Relaxed structures from a DFT study of Cl substituting for Rh at the Σ5 (310)[001] symmetric tilt grain boundary in CsCl-type RhAl

They can include metastable forms and reference structures, such as a clean host or a free molecule. Learned potentials proposed many of the starting structures, and made any amorphous part.

A periodic cell (Al78ClRh77), relaxed in r2SCAN with the first 24 atoms held:
156
Lattice="8.9356 0 0 0 9.419 0 0 0 25.4271" pbc="T T T"
Rh 0 4.357 0
Rh 2.979 4.357 0
Rh 5.957 4.357 0
Al 1.489 8.92 0
Al 4.468 8.92 0
Al 7.446 8.92 0
Rh 0 1.324 1.293
Rh 2.979 1.324 1.293
Rh 5.957 1.324 1.293
Al 1.489 6.071 1.302
Al 4.468 6.071 1.302
Al 7.446 6.071 1.302
Al 1.489 3.238 1.938
Al 4.468 3.238 1.938
Al 7.446 3.238 1.938
Al 1.489 3.238 23.49
Al 4.468 3.238 23.49
Al 7.446 3.238 23.49
Rh 0 1.324 24.134
Rh 2.979 1.324 24.134
Rh 5.957 1.324 24.134
Al 1.489 6.071 24.125
Al 4.468 6.071 24.125
Al 7.446 6.071 24.125
Rh 0.001 7.96 2.076
Rh 2.979 7.959 2.074
Rh 5.957 7.959 2.074
Rh 0 5.09 3.038
Al 1.49 0.441 3.053
Al 4.468 0.441 3.053
Al 7.446 0.441 3.053
Rh 2.979 5.099 3.056
Rh 5.956 5.099 3.056
Rh 0 2.341 4.019
Rh 2.979 2.342 4.019
Rh 5.957 2.343 4.019
Al 1.49 7.051 3.96
Al 4.468 7.052 3.965
Al 7.445 7.051 3.961
Al 1.49 4.189 4.94
Al 4.468 4.192 4.946
Al 7.446 4.19 4.94
Rh 2.978 8.925 4.949
Rh 5.957 8.925 4.949
Rh -0.001 8.926 4.953
Rh -0.001 6.085 5.819
Al 1.488 1.403 5.873
Al 4.467 1.403 5.873
Al 7.447 1.403 5.873
Rh 2.976 6.101 5.855
Rh 5.958 6.101 5.855
Rh 2.977 3.287 6.847
Rh 5.957 3.287 6.848
Al 1.485 7.984 6.824
Al 4.468 7.989 6.825
Al 7.45 7.984 6.824
Rh -0.001 3.284 6.851
Al 1.48 5.195 7.749
Al 7.455 5.195 7.749
Rh -0.001 0.463 7.763
Rh 2.974 0.462 7.753
Rh 5.96 0.462 7.753
Al 4.467 5.198 7.752
Al 1.481 2.338 8.741
Al 4.467 2.312 8.736
Al 7.453 2.338 8.741
Rh 2.975 7.05 8.685
Rh 5.959 7.05 8.686
Rh 0 7.073 8.661
Rh 2.994 4.261 9.633
Rh 5.94 4.261 9.633
Al 4.468 8.953 9.64
Rh -0.001 4.334 9.662
Al 1.462 8.95 9.686
Al 7.472 8.95 9.686
Rh 2.97 1.421 10.645
Rh 5.963 1.42 10.645
Rh 8.935 1.42 10.631
Al 1.609 6.113 10.663
Al 7.325 6.112 10.664
Al 4.468 6.157 10.778
Al 1.499 3.314 11.405
Al 4.466 3.316 11.419
Al 7.434 3.313 11.405
Rh 2.998 8.091 11.399
Rh 5.938 8.09 11.4
Cl 0 7.283 11.888
Al 4.468 0.511 12.734
Al 1.493 0.57 12.743
Al 7.445 0.571 12.743
Rh 2.978 5.056 12.714
Rh 5.957 5.054 12.715
Rh 8.935 4.827 12.774
Al 1.515 3.324 14.04
Al 7.423 3.324 14.04
Al 4.468 3.357 14.029
Rh 2.964 8.125 13.997
Rh 5.975 8.125 13.997
Rh 0.002 8.188 14.026
Al 4.469 6.202 14.624
Al 1.506 6.182 14.675
Al 7.431 6.181 14.675
Rh 0.002 1.474 14.847
Rh 2.99 1.467 14.823
Rh 5.949 1.467 14.823
Rh 0.001 4.326 15.776
Rh 2.987 4.324 15.789
Rh 5.95 4.324 15.789
Al 1.504 8.997 15.804
Al 4.469 8.971 15.778
Al 7.434 8.997 15.804
Al 1.493 2.377 16.708
Al 4.469 2.372 16.708
Al 7.444 2.376 16.708
Rh 0.001 7.081 16.726
Rh 2.982 7.077 16.738
Rh 5.955 7.078 16.738
Rh 0.001 0.493 17.696
Rh 2.981 0.492 17.685
Rh 5.956 0.492 17.685
Al 1.488 5.224 17.667
Al 4.468 5.225 17.674
Al 7.449 5.224 17.667
Rh 0.001 3.319 18.581
Rh 2.979 3.316 18.586
Rh 5.958 3.316 18.586
Al 1.49 8.008 18.595
Al 4.468 8.007 18.599
Al 7.446 8.007 18.595
Al 1.491 1.427 19.565
Al 4.468 1.427 19.566
Al 7.445 1.427 19.565
Rh 0 6.125 19.568
Rh 2.977 6.122 19.573
Rh 5.958 6.122 19.573
Al 1.489 4.213 20.485
Al 4.468 4.213 20.486
Al 7.447 4.213 20.485
Rh 0 8.941 20.482
Rh 2.978 8.941 20.48
Rh 5.958 8.941 20.48
Rh 0 2.358 21.409
Rh 2.978 2.359 21.412
Rh 5.957 2.359 21.412
Al 1.488 7.064 21.463
Al 4.468 7.064 21.463
Al 7.447 7.064 21.463
Al 1.49 0.451 22.375
Al 4.468 0.45 22.374
Al 7.446 0.45 22.375
Rh 0 5.108 22.371
Rh 2.978 5.109 22.372
Rh 5.957 5.108 22.372
Rh 2.978 7.963 23.353
Rh 5.956 7.963 23.353
Rh 8.934 7.963 23.354

A periodic cell (Al78ClRh77), relaxed in r2SCAN with the first 24 atoms held:
156
Lattice="8.9356 0 0 0 9.419 0 0 0 25.4271" pbc="T T T"
Rh 0 4.357 0
Rh 2.979 4.357 0
Rh 5.957 4.357 0
Al 1.489 8.92 0
Al 4.468 8.92 0
Al 7.446 8.92 0
Rh 0 1.324 1.293
Rh 2.979 1.324 1.293
Rh 5.957 1.324 1.293
Al 1.489 6.071 1.302
Al 4.468 6.071 1.302
Al 7.446 6.071 1.302
Al 1.489 3.238 1.938
Al 4.468 3.238 1.938
Al 7.446 3.238 1.938
Al 1.489 3.238 23.49
Al 4.468 3.238 23.49
Al 7.446 3.238 23.49
Rh 0 1.324 24.134
Rh 2.979 1.324 24.134
Rh 5.957 1.324 24.134
Al 1.489 6.071 24.125
Al 4.468 6.071 24.125
Al 7.446 6.071 24.125
Rh 0.001 7.96 2.07
Rh 2.979 7.961 2.07
Rh 5.958 7.962 2.07
Al 1.488 0.446 3.046
Al 4.468 0.446 3.047
Al 7.447 0.446 3.046
Rh 0 5.108 3.055
Rh 2.978 5.104 3.05
Rh 5.957 5.104 3.051
Rh 0 2.351 4.003
Rh 2.979 2.354 4.01
Rh 5.956 2.354 4.01
Al 1.488 7.06 3.959
Al 4.468 7.06 3.957
Al 7.447 7.06 3.959
Al 1.488 4.204 4.934
Al 4.467 4.205 4.938
Al 7.447 4.204 4.934
Rh -0.001 8.935 4.942
Rh 2.976 8.938 4.936
Rh 5.959 8.938 4.936
Rh 2.976 6.113 5.842
Rh 5.958 6.113 5.842
Al 1.488 1.419 5.855
Al 4.467 1.421 5.855
Al 7.446 1.419 5.855
Rh -0.001 6.118 5.856
Rh -0.001 3.293 6.813
Rh 2.977 3.304 6.837
Rh 5.958 3.304 6.837
Al 1.489 8.004 6.819
Al 4.468 8.009 6.798
Al 7.445 8.004 6.819
Rh -0.001 0.487 7.741
Rh 2.978 0.485 7.731
Rh 5.957 0.485 7.731
Al 1.485 5.202 7.742
Al 4.467 5.207 7.74
Al 7.449 5.202 7.742
Al 1.482 2.366 8.73
Al 4.468 2.354 8.718
Al 7.452 2.366 8.73
Rh -0.001 7.077 8.694
Rh 2.991 7.073 8.651
Rh 5.942 7.073 8.652
Rh -0.001 4.304 9.618
Rh 2.992 4.309 9.634
Rh 5.942 4.308 9.633
Al 1.506 9.002 9.621
Al 4.468 8.962 9.631
Al 7.428 9 9.622
Rh 2.992 1.44 10.6
Rh 5.941 1.438 10.602
Al 1.564 6.183 10.608
Al 7.37 6.182 10.613
Rh 8.934 1.494 10.656
Al 4.467 6.166 10.808
Al 1.526 3.349 11.409
Al 4.467 3.324 11.415
Al 7.407 3.349 11.408
Rh 2.974 8.093 11.402
Rh 5.96 8.091 11.404
Rh 0.001 8.197 11.378
Al 1.52 0.529 12.715
Al 4.468 0.505 12.715
Al 7.418 0.528 12.714
Rh 3.006 4.993 12.721
Rh 5.932 4.995 12.723
Cl 0.008 6.2 12.703
Al 1.526 3.345 14.021
Al 4.469 3.32 14.016
Al 7.413 3.348 14.022
Rh 2.978 8.087 14.022
Rh 5.965 8.086 14.023
Rh 0.004 8.185 14.044
Al 4.47 6.164 14.628
Rh 2.995 1.435 14.828
Rh 5.945 1.434 14.827
Rh 0.001 1.486 14.774
Al 1.566 6.179 14.822
Al 7.374 6.176 14.817
Rh 0.002 4.297 15.812
Rh 2.993 4.303 15.796
Rh 5.944 4.302 15.797
Al 1.508 8.994 15.804
Al 4.47 8.957 15.795
Al 7.432 8.994 15.804
Al 1.484 2.361 16.699
Al 4.469 2.35 16.71
Al 7.454 2.361 16.7
Rh 0.001 7.073 16.734
Rh 2.994 7.069 16.777
Rh 5.945 7.069 16.777
Rh 0.001 0.482 17.686
Rh 2.98 0.481 17.696
Rh 5.959 0.481 17.696
Al 1.486 5.199 17.687
Al 4.469 5.205 17.689
Al 7.452 5.199 17.687
Rh 0.001 3.29 18.615
Rh 2.979 3.301 18.59
Rh 5.959 3.301 18.59
Al 1.491 8.001 18.609
Al 4.469 8.006 18.63
Al 7.447 8.001 18.609
Al 1.489 1.416 19.573
Al 4.468 1.419 19.573
Al 7.447 1.416 19.573
Rh 0 6.115 19.573
Rh 2.977 6.11 19.587
Rh 5.959 6.11 19.587
Al 1.488 4.201 20.494
Al 4.468 4.202 20.49
Al 7.448 4.201 20.494
Rh 0.001 8.933 20.486
Rh 2.977 8.935 20.491
Rh 5.96 8.935 20.491
Rh 0 2.349 21.424
Rh 2.979 2.352 21.416
Rh 5.956 2.352 21.416
Al 1.489 7.058 21.469
Al 4.468 7.058 21.471
Al 7.447 7.058 21.468
Al 1.488 0.446 22.381
Al 4.468 0.446 22.38
Al 7.447 0.446 22.381
Rh 0 5.107 22.373
Rh 2.978 5.103 22.378
Rh 5.957 5.103 22.378
Rh 2.977 7.961 23.358
Rh 5.956 7.961 23.357
Rh 8.934 7.961 23.357

A periodic cell (Al78ClRh77), relaxed in r2SCAN with the first 24 atoms held:
156
Lattice="8.9356 0 0 0 9.419 0 0 0 25.4271" pbc="T T T"
Rh 0 4.357 0
Rh 2.979 4.357 0
Rh 5.957 4.357 0
Al 1.489 8.92 0
Al 4.468 8.92 0
Al 7.446 8.92 0
Rh 0 1.324 1.293
Rh 2.979 1.324 1.293
Rh 5.957 1.324 1.293
Al 1.489 6.071 1.302
Al 4.468 6.071 1.302
Al 7.446 6.071 1.302
Al 1.489 3.238 1.938
Al 4.468 3.238 1.938
Al 7.446 3.238 1.938
Al 1.489 3.238 23.49
Al 4.468 3.238 23.49
Al 7.446 3.238 23.49
Rh 0 1.324 24.134
Rh 2.979 1.324 24.134
Rh 5.957 1.324 24.134
Al 1.489 6.071 24.125
Al 4.468 6.071 24.125
Al 7.446 6.071 24.125
Rh 0.004 7.97 2.064
Rh 2.983 7.97 2.071
Rh 5.961 7.97 2.068
Al 1.496 0.462 3.053
Al 4.473 0.462 3.054
Al 7.451 0.462 3.052
Rh 0.005 5.118 3.05
Rh 2.983 5.119 3.051
Rh 5.962 5.119 3.051
Rh 0.009 2.377 4.013
Rh 2.989 2.376 4.009
Rh 5.967 2.374 4.012
Al 1.499 7.082 3.957
Al 4.476 7.084 3.958
Al 7.454 7.083 3.954
Al 1.498 4.235 4.939
Al 4.485 4.233 4.937
Al 7.455 4.235 4.937
Rh 0.01 8.963 4.932
Rh 2.992 8.967 4.945
Rh 5.97 8.967 4.945
Rh 0.01 6.153 5.839
Rh 2.994 6.154 5.842
Rh 5.971 6.155 5.841
Al 1.502 1.454 5.858
Al 4.485 1.452 5.87
Al 7.463 1.453 5.865
Rh 5.983 3.343 6.839
Rh 0.008 3.354 6.836
Rh 3 3.35 6.817
Al 1.503 8.045 6.816
Al 4.49 8.05 6.831
Al 7.46 8.053 6.825
Rh 2.988 0.526 7.736
Rh 0.023 0.55 7.745
Al 1.497 5.277 7.734
Al 4.499 5.263 7.731
Al 7.455 5.27 7.738
Rh 5.991 0.532 7.756
Al 1.499 2.444 8.684
Al 4.513 2.408 8.706
Rh 3.008 7.108 8.671
Rh 5.978 7.119 8.685
Rh 0.004 7.151 8.654
Al 7.511 2.393 8.794
Rh 0.001 4.431 9.615
Rh 3.008 4.376 9.597
Rh 5.966 4.364 9.63
Al 1.496 8.966 9.598
Al 4.504 9.017 9.635
Al 7.493 9.082 9.681
Rh 3.087 1.504 10.508
Rh 5.979 1.518 10.655
Al 1.507 6.277 10.724
Al 4.478 6.215 10.795
Al 7.439 6.209 10.781
Al 4.468 3.399 11.398
Al 7.439 3.399 11.364
Al 1.54 3.687 11.37
Rh 5.973 8.137 11.416
Rh 8.919 8.07 11.399
Rh 2.991 8.155 11.405
Cl 0.844 1.556 11.463
Al 4.436 0.498 12.72
Rh 5.929 5.076 12.747
Al 7.305 0.42 12.822
Rh 8.895 5 12.768
Rh 2.977 5.084 12.787
Al 1.537 0.163 13.076
Al 7.411 3.247 13.976
Al 1.469 3.28 14.021
Al 4.434 3.273 14.004
Rh 5.907 8.002 14.031
Rh 8.866 7.99 14.028
Rh 3.005 7.939 14.054
Al 1.446 6.099 14.703
Al 4.474 6.068 14.741
Al 7.405 6.087 14.7
Rh 2.953 1.377 14.825
Rh 5.906 1.382 14.843
Rh 8.882 1.378 14.837
Rh 2.954 4.232 15.801
Rh 5.939 4.221 15.788
Rh 8.904 4.228 15.788
Al 1.463 8.876 15.803
Al 4.446 8.898 15.81
Al 7.404 8.897 15.796
Al 1.461 2.291 16.705
Al 4.443 2.299 16.719
Al 7.422 2.291 16.71
Rh 2.958 6.994 16.772
Rh 5.937 6.995 16.767
Rh 8.909 6.997 16.757
Rh 2.957 0.425 17.688
Rh 5.937 0.421 17.699
Rh 8.915 0.419 17.691
Al 1.465 5.149 17.678
Al 4.451 5.147 17.684
Al 7.427 5.147 17.68
Rh 2.958 3.253 18.595
Rh 5.941 3.252 18.594
Rh 8.918 3.252 18.591
Al 1.471 7.947 18.612
Al 4.449 7.947 18.614
Al 7.43 7.948 18.614
Al 1.473 1.375 19.568
Al 4.451 1.376 19.571
Al 7.433 1.374 19.571
Rh 2.962 6.068 19.587
Rh 5.943 6.069 19.586
Rh 8.92 6.069 19.583
Al 1.477 4.169 20.493
Al 4.455 4.169 20.493
Al 7.435 4.169 20.493
Rh 2.966 8.902 20.486
Rh 5.945 8.901 20.491
Rh 8.924 8.9 20.489
Rh 2.968 2.325 21.415
Rh 5.947 2.326 21.415
Rh 8.925 2.325 21.415
Al 1.48 7.033 21.468
Al 4.458 7.033 21.467
Al 7.437 7.033 21.468
Al 1.484 0.43 22.382
Al 4.462 0.43 22.381
Al 7.441 0.429 22.382
Rh 2.973 5.087 22.379
Rh 5.952 5.087 22.378
Rh 8.93 5.087 22.378
Rh 2.974 7.953 23.354
Rh 5.952 7.953 23.356
Rh 8.932 7.952 23.356

A periodic cell (Al78ClRh77), relaxed in r2SCAN with the first 24 atoms held:
156
Lattice="8.9356 0 0 0 9.419 0 0 0 25.4271" pbc="T T T"
Rh 0 4.357 0
Rh 2.979 4.357 0
Rh 5.957 4.357 0
Al 1.489 8.92 0
Al 4.468 8.92 0
Al 7.446 8.92 0
Rh 0 1.324 1.293
Rh 2.979 1.324 1.293
Rh 5.957 1.324 1.293
Al 1.489 6.071 1.302
Al 4.468 6.071 1.302
Al 7.446 6.071 1.302
Al 1.489 3.238 1.938
Al 4.468 3.238 1.938
Al 7.446 3.238 1.938
Al 1.489 3.238 23.49
Al 4.468 3.238 23.49
Al 7.446 3.238 23.49
Rh 0 1.324 24.134
Rh 2.979 1.324 24.134
Rh 5.957 1.324 24.134
Al 1.489 6.071 24.125
Al 4.468 6.071 24.125
Al 7.446 6.071 24.125
Rh 2.976 7.975 2.064
Rh 5.956 7.974 2.065
Rh 8.935 7.974 2.065
Rh 5.952 5.128 3.044
Rh 8.934 5.134 3.05
Al 1.486 0.469 3.052
Al 4.465 0.47 3.053
Al 7.443 0.468 3.054
Rh 2.975 5.13 3.05
Rh 2.974 2.396 4.007
Rh 5.948 2.394 4.006
Rh 8.932 2.388 3.983
Al 1.486 7.099 3.961
Al 4.455 7.101 3.954
Al 7.446 7.099 3.959
Al 7.443 4.248 4.921
Al 1.481 4.255 4.94
Al 4.456 4.257 4.946
Rh 2.972 8.99 4.938
Rh 5.947 8.987 4.937
Rh 8.931 8.984 4.941
Al 1.476 1.491 5.849
Al 7.445 1.487 5.849
Rh 2.969 6.176 5.849
Rh 5.937 6.178 5.817
Rh 8.934 6.171 5.846
Al 4.462 1.491 5.856
Rh 2.964 3.388 6.848
Rh 5.95 3.385 6.831
Rh 8.928 3.379 6.812
Al 1.497 8.074 6.828
Al 4.444 8.075 6.833
Al 7.427 8.085 6.814
Al 7.413 5.28 7.634
Rh 0.005 0.595 7.721
Rh 2.971 0.598 7.716
Rh 5.95 0.589 7.718
Al 1.476 5.271 7.801
Al 4.443 5.302 7.763
Rh 5.896 7.196 8.634
Rh 8.928 7.267 8.629
Al 4.457 2.489 8.747
Al 7.465 2.451 8.721
Rh 2.954 7.153 8.705
Al 1.432 2.533 8.762
Rh 5.901 4.416 9.63
Al 1.541 9.121 9.58
Al 4.43 9.132 9.568
Al 7.437 9.093 9.609
Rh 2.973 4.441 9.703
Cl 8.122 5.39 9.922
Rh 2.951 1.603 10.63
Rh 5.959 1.597 10.598
Rh 8.915 1.552 10.626
Al 4.544 6.267 10.881
Al 1.656 6.273 11.036
Al 1.362 3.499 11.338
Rh 0.099 8.257 11.339
Rh 5.91 8.316 11.338
Al 4.477 3.429 11.418
Al 7.484 3.41 11.439
Rh 3.027 8.266 11.392
Al 7.436 6.726 12.228
Al 1.499 0.476 12.73
Al 4.49 0.506 12.736
Al 7.468 0.461 12.725
Rh 5.951 4.916 12.919
Rh 3.012 4.982 12.854
Rh 0.081 4.99 13.002
Al 1.53 3.206 14.025
Rh 0.016 7.93 14.006
Rh 5.974 7.93 14.013
Rh 3.001 7.974 14.011
Al 4.463 3.197 14.053
Al 7.484 3.225 14.07
Al 4.466 6.071 14.749
Rh 0.022 1.324 14.811
Rh 2.994 1.333 14.826
Rh 5.977 1.327 14.815
Al 1.543 6.082 14.776
Al 7.459 6.049 14.864
Rh 2.995 4.192 15.827
Rh 5.965 4.183 15.837
Al 1.512 8.86 15.784
Al 4.477 8.863 15.786
Al 7.463 8.861 15.774
Rh 0.027 4.176 15.865
Al 1.503 2.253 16.72
Al 4.482 2.252 16.721
Al 7.464 2.254 16.721
Rh 0.019 6.983 16.778
Rh 2.994 6.976 16.782
Rh 5.966 6.979 16.778
Rh 0.012 0.394 17.689
Rh 2.991 0.395 17.695
Rh 5.971 0.395 17.69
Al 1.504 5.124 17.706
Al 4.479 5.123 17.7
Al 7.46 5.12 17.706
Rh 0.012 3.224 18.616
Rh 2.99 3.228 18.604
Rh 5.967 3.227 18.605
Al 1.502 7.933 18.627
Al 4.478 7.934 18.628
Al 7.457 7.932 18.622
Al 1.497 1.357 19.575
Al 4.478 1.357 19.574
Al 7.456 1.357 19.574
Rh 0.009 6.055 19.593
Rh 2.988 6.053 19.597
Rh 5.966 6.054 19.594
Al 1.496 4.152 20.502
Al 4.475 4.152 20.499
Al 7.453 4.152 20.502
Rh 0.007 8.888 20.492
Rh 2.986 8.888 20.495
Rh 5.965 8.888 20.492
Rh 0.005 2.313 21.422
Rh 2.984 2.313 21.419
Rh 5.962 2.313 21.419
Al 1.494 7.025 21.474
Al 4.474 7.025 21.474
Al 7.452 7.025 21.473
Al 1.492 0.424 22.387
Al 4.471 0.424 22.387
Al 7.45 0.424 22.387
Rh 0.003 5.082 22.382
Rh 2.982 5.08 22.383
Rh 5.96 5.081 22.382
Rh 0.001 7.949 23.357
Rh 2.98 7.949 23.358
Rh 5.959 7.949 23.357

A slab (Al78ClRh77), relaxed in r2SCAN with the first 24 atoms held:
156
Lattice="8.9356 0 0 0 9.419 0 0 0 38.47" pbc="T T F"
Al 1.491 3.22 15.878
Al 4.47 3.22 15.878
Al 7.448 3.22 15.878
Rh 0.002 1.298 16.538
Rh 2.98 1.298 16.538
Rh 5.959 1.298 16.538
Al 1.491 6.065 16.52
Al 4.47 6.065 16.52
Al 7.448 6.065 16.52
Rh 0.002 4.334 17.822
Rh 2.98 4.334 17.822
Rh 5.959 4.334 17.822
Al 1.491 8.882 17.813
Al 4.47 8.882 17.813
Al 7.448 8.882 17.813
Rh 0.002 1.294 19.109
Rh 2.98 1.294 19.109
Rh 5.959 1.294 19.109
Al 1.491 6.041 19.126
Al 4.47 6.041 19.126
Al 7.448 6.041 19.126
Al 1.491 3.213 19.758
Al 4.47 3.213 19.758
Al 7.448 3.213 19.758
Al 1.492 3.184 6.508
Al 4.47 3.184 6.508
Al 7.449 3.184 6.508
Rh 0.002 1.374 7.343
Rh 2.981 1.374 7.343
Rh 5.959 1.374 7.343
Al 1.491 8.889 8.114
Al 4.47 8.889 8.114
Al 7.448 8.889 8.114
Rh 0.003 4.237 8.2
Rh 2.981 4.237 8.2
Rh 5.96 4.237 8.2
Al 1.491 2.373 9.123
Al 4.47 2.373 9.123
Al 7.448 2.373 9.123
Rh 0.001 7.11 9.135
Rh 2.979 7.11 9.135
Rh 5.958 7.11 9.135
Al 1.491 5.227 9.983
Al 4.47 5.227 9.983
Al 7.448 5.227 9.983
Rh 0.002 0.483 10.09
Rh 2.98 0.483 10.09
Rh 5.959 0.483 10.09
Al 1.491 7.981 10.947
Al 4.469 7.981 10.947
Al 7.448 7.981 10.947
Rh 0.002 3.31 11.011
Rh 2.981 3.31 11.011
Rh 5.959 3.31 11.011
Al 1.491 1.412 11.94
Al 4.469 1.412 11.94
Al 7.448 1.412 11.94
Rh 0.002 6.096 11.978
Rh 2.98 6.096 11.978
Rh 5.959 6.096 11.978
Al 1.491 4.203 12.873
Al 4.47 4.203 12.873
Al 7.448 4.203 12.873
Rh 0.002 8.922 12.862
Rh 2.98 8.922 12.863
Rh 5.959 8.922 12.862
Rh 0.002 2.344 13.82
Rh 2.98 2.344 13.82
Rh 5.959 2.344 13.82
Al 1.491 7.047 13.834
Al 4.47 7.047 13.834
Al 7.448 7.047 13.834
Al 1.491 0.436 14.751
Al 4.469 0.436 14.751
Al 7.448 0.436 14.751
Rh 0.002 5.09 14.783
Rh 2.98 5.09 14.783
Rh 5.959 5.09 14.783
Rh 0.002 7.951 15.736
Rh 2.981 7.951 15.737
Rh 5.959 7.951 15.736
Rh 0.001 7.934 19.903
Rh 2.979 7.935 19.904
Rh 5.958 7.935 19.904
Al 1.491 0.421 20.874
Al 4.469 0.422 20.874
Al 7.448 0.421 20.874
Rh 0.001 5.077 20.884
Rh 2.98 5.079 20.887
Rh 5.958 5.08 20.887
Rh 0.001 2.323 21.839
Rh 2.98 2.323 21.837
Rh 5.959 2.323 21.838
Al 1.491 7.028 21.794
Al 4.469 7.029 21.795
Al 7.448 7.028 21.794
Al 1.491 4.175 22.771
Al 4.47 4.175 22.772
Al 7.448 4.175 22.771
Rh 0.002 8.91 22.784
Rh 2.98 8.911 22.782
Rh 5.959 8.911 22.781
Al 1.49 1.391 23.69
Al 4.469 1.391 23.69
Al 7.449 1.391 23.691
Rh 0.002 6.083 23.694
Rh 2.98 6.086 23.699
Rh 5.96 6.086 23.699
Al 1.491 7.977 24.648
Al 4.47 7.978 24.648
Al 7.449 7.977 24.648
Rh 0.002 3.263 24.668
Rh 2.979 3.262 24.66
Rh 5.961 3.262 24.662
Rh 0.002 0.46 25.605
Rh 2.977 0.463 25.597
Rh 5.962 0.46 25.595
Al 1.49 5.152 25.596
Al 4.471 5.153 25.596
Al 7.449 5.152 25.597
Rh 0.002 7.048 26.524
Rh 2.977 7.051 26.52
Rh 5.962 7.05 26.519
Al 1.486 2.329 26.583
Al 4.468 2.335 26.57
Al 7.452 2.331 26.581
Rh 2.978 4.205 27.445
Rh 0.002 4.205 27.467
Rh 5.962 4.205 27.451
Al 1.485 8.972 27.486
Al 4.466 8.974 27.464
Al 7.461 8.968 27.481
Al 1.487 6.108 28.408
Al 4.466 6.098 28.402
Al 7.459 6.108 28.411
Rh 2.974 1.45 28.516
Rh 5.955 1.449 28.495
Rh -0.001 1.448 28.555
Rh 2.982 8.02 29.273
Rh 5.959 8.012 29.256
Rh 0.022 8.072 29.364
Al 1.483 3.338 29.489
Al 4.473 3.319 29.481
Al 7.457 3.339 29.5
Rh 2.989 5.202 30.181
Rh 5.954 5.223 30.188
Rh 0.007 5.263 30.215
Al 4.457 0.39 30.299
Al 7.405 0.389 30.314
Al 1.509 0.455 30.381
Al 4.463 6.936 31.227
Al 1.552 6.977 31.151
Al 7.422 6.994 31.16
Rh 5.95 8.78 31.942
Rh 3.008 8.746 32.021
Cl 1.323 1.147 32.543
